Relaxed surfaces of CMn2 (I4/m)

Miller indices refer to the conventional cell with roughly a = 10.0 Å, c = 2.8 Å. A slab's termination, or an adsorbate's site, needn't be the most stable one. Unless it was free, the lattice is the bulk crystal's, which may come from another functional.

A (211) slab (20 C and 40 Mn atoms, net moment 117.2 μB), relaxed in r2SCAN:
60
Lattice="7.1338 0 0 -0.8839 8.1807 0 0 0 26.264" pbc="T T F"
Mn 4.671 0.023 7.683
Mn 3.984 5.387 7.756
Mn 4.99 2.731 7.868
C 3.515 1.506 8.086
C 2.591 6.767 8.1
C 5.573 4.432 8.536
Mn 2.282 0.111 8.834
Mn 1.472 5.364 8.802
Mn 2.38 2.805 8.878
C 0.888 1.719 9.253
Mn 6.691 0.413 9.424
Mn 6.022 5.982 9.532
Mn -0.226 3.33 9.687
Mn 3.434 6.932 10.017
Mn 4.352 1.462 10.192
Mn 4.268 4.268 10.151
C 0.349 5.103 10.439
C 3.004 0.04 10.705
C 3.06 2.919 10.722
C 4.79 5.915 11.042
Mn 1.699 1.5 11.18
Mn 0.829 6.848 11.208
Mn 1.791 4.269 11.336
Mn 5.405 7.588 11.893
Mn 6.248 4.881 12.077
Mn 3.565 0.153 12.548
Mn 3.712 2.922 12.625
Mn 3.645 5.77 12.565
C -0.257 6.649 12.848
C 2.312 1.533 13.107
C 2.465 4.379 13.157
C 4.15 7.443 13.416
Mn 1.065 2.989 13.639
Mn 1.132 0.142 13.699
Mn 1.211 5.758 13.716
Mn 5.663 1.031 14.187
Mn 5.621 6.505 14.371
Mn 2.986 1.643 14.928
Mn 3.077 4.411 15.084
Mn 3.063 7.244 15.056
C 6.237 8.177 15.222
C 1.716 2.993 15.542
C 1.773 5.871 15.559
C 4.427 0.808 15.825
Mn 0.508 1.643 16.113
Mn 0.425 4.45 16.072
Mn 0.458 7.16 16.247
Mn 5.003 2.582 16.577
Mn 5.004 8.11 16.732
Mn 5.219 5.499 16.84
C 3.889 4.193 17.011
Mn 2.397 3.107 17.386
Mn 2.494 5.8 17.43
Mn 3.304 0.547 17.462
C 6.338 1.48 17.728
C 1.262 4.405 18.178
C 1.302 7.326 18.164
Mn -0.213 3.18 18.396
Mn 0.792 0.525 18.508
Mn 0.106 5.889 18.581

A (141) slab (24 C and 48 Mn atoms, net moment 135.4 μB), relaxed in r2SCAN with the first 28 atoms held:
72
Lattice="8.2283 0 0 3.8316 9.3088 0 0 0 25.2539" pbc="T T F"
Mn 7.236 3.58 10.726
C 8.728 4.817 10.674
Mn 4.824 5.729 10.834
C 3.332 4.492 10.886
Mn 1.755 3.25 11.013
Mn 4.609 3.044 11.101
C 7.4 8.056 11.199
Mn 6.289 0.995 11.513
Mn 3.472 0.632 11.894
C 6.193 2.88 12.208
Mn 8.983 7.891 12.306
Mn 3.61 7.686 12.394
C 10.261 6.444 12.521
Mn 8.768 5.207 12.573
C 4.864 6.119 12.733
Mn 6.357 7.356 12.681
Mn 6.142 4.672 12.948
Mn 3.287 4.877 12.86
C 5.101 0.375 13.045
Mn 7.822 2.622 13.36
Mn 5.005 2.26 13.741
C 7.726 4.507 14.055
Mn 1.311 0.004 14.241
Mn 6.684 0.21 14.153
Mn 10.301 6.834 14.42
C 3.565 8.071 14.368
Mn 7.89 8.983 14.528
C 6.397 7.746 14.58
C 4.333 4.809 7.672
Mn 4.944 9.153 7.743
Mn 6.916 7.143 7.845
C 7.543 0.395 8.308
Mn 4.189 6.602 8.281
C 6.816 9.019 8.462
Mn 5.922 4.602 8.618
C 7.217 3.218 8.742
Mn 8.779 4.445 8.708
Mn 6.03 1.65 8.833
C 1.818 2.905 8.883
Mn 3.27 4.135 8.965
Mn 8.487 1.857 9.157
C 5.842 6.411 9.348
Mn 2.913 1.401 9.362
Mn 8.431 8.724 9.658
Mn 11.291 8.603 9.824
Mn 5.763 8.234 10.098
C 4.645 1.268 10.298
Mn 7.473 6.261 10.41
Mn 10.303 6.009 10.572
Mn 0.774 0.828 11.641
Mn 2.291 2.426 13.612
Mn 4.822 6.554 14.682
Mn 7.652 6.302 14.844
C 6.649 1.986 14.956
Mn 9.363 4.329 15.156
Mn 3.835 3.96 15.43
Mn 6.694 3.839 15.596
Mn 8.381 1.853 15.892
C 9.283 6.152 15.906
Mn 2.807 1.398 16.097
Mn 3.627 8.428 16.289
C 1.248 0.349 16.371
Mn 5.264 1.604 16.421
C 4.077 0.037 16.512
Mn 6.346 8.118 16.546
Mn 9.204 7.961 16.636
C 8.31 3.544 16.792
C 3.751 2.859 16.945
Mn 2.708 5.961 16.973
Mn 8.21 5.42 17.409
Mn 1.953 3.41 17.511
C 10.792 7.754 17.582

A (321) slab (24 C and 48 Mn atoms, net moment 136.4 μB), relaxed in r2SCAN with the first 26 atoms held:
72
Lattice="7.1338 0 0 -1.4732 9.9582 0 0 0 26.0418" pbc="T T F"
Mn 2.37 2.859 10.936
Mn 3.29 7.099 11.123
Mn -0.333 3.664 11.43
C 2.053 8.571 11.371
Mn 2.237 0.147 11.542
Mn 4.221 4.644 11.781
C 0.307 5.527 11.838
C 4.764 6.455 12.213
Mn 0.85 7.338 12.269
Mn 4.308 1.876 12.509
Mn 5.404 8.318 12.621
C 3.018 3.41 12.679
Mn 1.781 4.883 12.928
Mn 2.701 9.122 13.114
C 2.937 0.637 13.363
Mn 6.211 5.687 13.421
Mn 1.648 2.171 13.533
Mn 3.632 6.668 13.773
C -0.282 7.55 13.829
C 4.175 8.479 14.204
Mn 0.261 9.361 14.26
Mn 3.718 3.9 14.5
Mn 6.288 0.383 14.612
C 2.429 5.434 14.67
Mn 1.192 6.906 14.919
Mn 3.585 1.188 15.106
Mn 4.12 2.575 7.525
C 2.724 3.805 7.653
Mn 1.518 5.16 7.985
C 6.088 2.459 8.069
Mn 1.108 2.392 8.173
Mn 6.092 0.549 8.252
C 0.979 0.42 8.556
Mn 3.991 7.774 8.647
C 2.847 9.345 8.584
Mn 6.495 4.117 8.776
Mn 2.874 0.612 8.929
Mn 3.779 4.82 9.101
C 2.612 6.399 9.188
Mn 1.433 7.981 9.506
C 0.958 3.683 9.723
Mn 4.981 2.443 9.913
Mn -1.057 9.1 9.924
C 5.317 4.385 10.238
Mn 1.518 5.345 10.432
Mn 3.365 9.751 10.506
C 3.554 1.339 10.643
Mn 5.979 6.247 10.652
Mn 6.817 1.013 11.897
Mn 6.272 3.034 14.145
C 2.401 2.708 15.399
Mn 5.637 7.758 15.39
Mn 1.117 4.254 15.536
Mn 2.964 8.66 15.61
C -0.835 9.621 15.804
Mn 0.974 1.604 16.129
Mn 5.539 4.905 16.118
C 4.997 0.364 16.319
Mn 3.049 6.025 16.536
C 1.87 7.606 16.854
Mn 0.703 9.185 16.94
Mn 3.082 3.435 17.113
Mn 5.12 9.888 17.265
Mn 0.491 6.231 17.395
C 4.977 3.627 17.486
C 1.635 4.66 17.458
Mn -0.137 3.498 17.79
Mn 4.847 1.655 17.869
C -0.133 1.588 17.973
Mn 2.964 8.845 18.057
C 3.231 0.242 18.388
Mn 1.835 1.472 18.517

A (231) slab (24 C and 48 Mn atoms, net moment 138.1 μB), relaxed in r2SCAN with the first 27 atoms held:
72
Lattice="7.1338 0 0 1.4732 9.9582 0 0 0 26.0417" pbc="T T F"
Mn 5.486 2.538 10.936
Mn 1.435 5.612 11.123
C 2.664 7.198 11.258
C 4.786 4.367 11.396
Mn 3.797 8.761 11.446
Mn 6.237 9.911 11.666
Mn 4.138 6.118 11.919
Mn 6.578 7.268 12.14
C 4.115 1.704 12.189
C 7.711 8.831 12.327
Mn 0.333 0.459 12.463
Mn 3.415 3.533 12.649
Mn 6.075 4.562 12.928
Mn 2.024 7.635 13.114
C 3.254 9.221 13.25
Mn 2.913 0.826 13.437
C 5.375 6.39 13.388
Mn 5.353 1.976 13.658
Mn 4.727 8.142 13.911
Mn 7.167 9.291 14.131
C 4.705 3.728 14.181
C 6.827 0.896 14.319
Mn 0.922 2.482 14.454
Mn 4.005 5.556 14.641
Mn 6.665 6.585 14.919
Mn 2.613 9.659 15.106
C 2.37 1.286 15.241
Mn 2.788 4.671 7.373
C 3.304 0.455 7.552
Mn 5.136 5.883 7.708
Mn 2.463 1.998 8.091
C 0.547 2.171 8.157
Mn 5.806 2.976 8.238
C 4.394 7.533 8.197
C 6.583 4.766 8.304
Mn 7.748 6.337 8.547
Mn 3.805 9.281 8.632
Mn 4.638 0.592 8.863
Mn 0.855 3.761 9.189
C 2.125 5.217 9.217
C 4.132 2.344 9.318
Mn 0.224 0.913 9.534
Mn 3.242 6.735 9.467
Mn 5.686 7.883 9.642
Mn 3.577 4.065 9.856
Mn 6.013 5.225 10.186
C 4.991 9.624 10.181
C 7.133 6.815 10.359
Mn 8.359 8.349 10.534
Mn 2.821 1.494 10.699
Mn 1.536 5.104 13.856
Mn 3.358 2.995 15.367
C 5.963 8.422 15.368
Mn 5.885 3.955 15.75
Mn 2.26 7.121 15.767
Mn 3.832 0.237 15.96
Mn 6.371 1.208 16.213
C 5.233 5.759 16.18
C 7.27 2.863 16.519
Mn 1.282 4.459 16.533
Mn 4.693 7.608 16.599
C 7.962 6.428 16.698
Mn 7.229 8.476 16.902
Mn 1.732 1.874 17.001
C 2.789 3.427 17.339
Mn 3.775 5.076 17.304
C 5.214 0.452 17.514
Mn 2.754 9.135 17.639
Mn 4.421 2.32 17.748
Mn 6.418 5.998 17.695
C 5.796 7.703 18.176
Mn 5.318 9.506 18.515
